Relaxed surfaces of IrLiAl2 (Fm-3m)

Miller indices refer to the conventional cell with roughly a = 6.0 Å. A slab's termination, or an adsorbate's site, needn't be the most stable one. Unless it was free, the lattice is the bulk crystal's, which may come from another functional.

A (111) slab (6 Al, 3 Ir and 3 Li atoms), relaxed in r2SCAN+rVV10 with the first 4 atoms held:
12
Lattice="4.2362 0 0 -2.1181 3.6686 0 0 0 23.8318" pbc="T T F"
Li 2.118 1.223 10.619
Al 0 0 11.484
Ir 0 2.446 12.348
Al 2.118 1.223 13.213
Li 0 2.446 7.027
Al 2.118 1.223 8.185
Ir 0 0 8.879
Al 0 2.446 9.741
Li 0 0 14.022
Al 0 2.446 15.089
Ir 2.118 1.223 15.698
Al 0 0 16.527

A (111) slab with CO added as an adsorbate (18 Al, 1 C, 9 Ir, 9 Li and 1 O atoms), relaxed in r2SCAN+rVV10 with the first 24 atoms held:
38
Lattice="0 7.3373 0 -6.3543 3.6686 0 0 0 23.8318" pbc="T T F"
Li -4.236 2.446 5.777
Li 0 2.446 5.777
Li -2.118 6.114 5.777
Al -2.118 1.223 6.935
Al -4.236 4.892 6.935
Al 0 4.892 6.935
Ir 0 0 7.629
Ir -2.118 3.669 7.629
Ir -4.236 7.337 7.629
Al -4.236 2.446 8.491
Al 0 2.446 8.491
Al -2.118 6.114 8.491
Li -2.118 1.223 9.369
Li -4.236 4.892 9.369
Li 0 4.892 9.369
Al 0 0 10.234
Al -2.118 3.669 10.234
Al -4.236 7.337 10.234
Ir -4.236 2.446 11.098
Ir 0 2.446 11.098
Ir -2.118 6.114 11.098
Al -2.118 1.223 11.963
Al -4.236 4.892 11.963
Al 0 4.892 11.963
Li -2.106 3.661 12.763
Li -0.012 7.33 12.763
Li -4.236 7.352 12.763
Al -4.236 2.494 13.804
Al -6.312 6.09 13.804
Al -2.16 6.09 13.804
Ir -2.118 1.223 14.425
Ir 0 4.891 14.425
Ir -4.236 4.891 14.79
Al -2.016 3.609 15.25
Al -0.102 7.278 15.25
Al -4.236 7.455 15.25
C -4.236 4.891 16.668
O -4.236 4.891 17.827

A (111) slab with CO added as an adsorbate (18 Al, 1 C, 9 Ir, 9 Li and 1 O atoms), relaxed in r2SCAN+rVV10 with the first 24 atoms held:
38
Lattice="0 7.3373 0 -6.3543 3.6686 0 0 0 23.8318" pbc="T T F"
Al 0 0 6.055
Al -2.118 3.669 6.055
Al -4.236 7.337 6.055
Ir -2.118 1.223 6.884
Ir -4.236 4.892 6.884
Ir 0 4.892 6.884
Al -4.236 2.446 7.493
Al 0 2.446 7.493
Al -2.118 6.114 7.493
Li 0 0 8.56
Li -2.118 3.669 8.56
Li -4.236 7.337 8.56
Al -2.118 1.223 9.369
Al -4.236 4.892 9.369
Al 0 4.892 9.369
Ir -4.236 2.446 10.234
Ir 0 2.446 10.234
Ir -2.118 6.114 10.234
Al 0 0 11.098
Al -2.118 3.669 11.098
Al -4.236 7.337 11.098
Li -2.118 1.223 11.963
Li -4.236 4.892 11.963
Li 0 4.892 11.963
Al 0 2.427 12.838
Al -4.252 2.455 12.839
Al -2.102 6.124 12.839
Ir -2.118 3.669 13.72
Ir -4.236 7.337 13.72
Ir 0 0 14.096
Al -2.199 1.269 14.366
Al 0 4.799 14.366
Al -4.156 4.938 14.366
Li -4.199 2.424 15.584
Li 0 2.49 15.584
Li -2.156 6.093 15.585
C -0.002 0.001 15.94
O -0.004 7.339 17.128
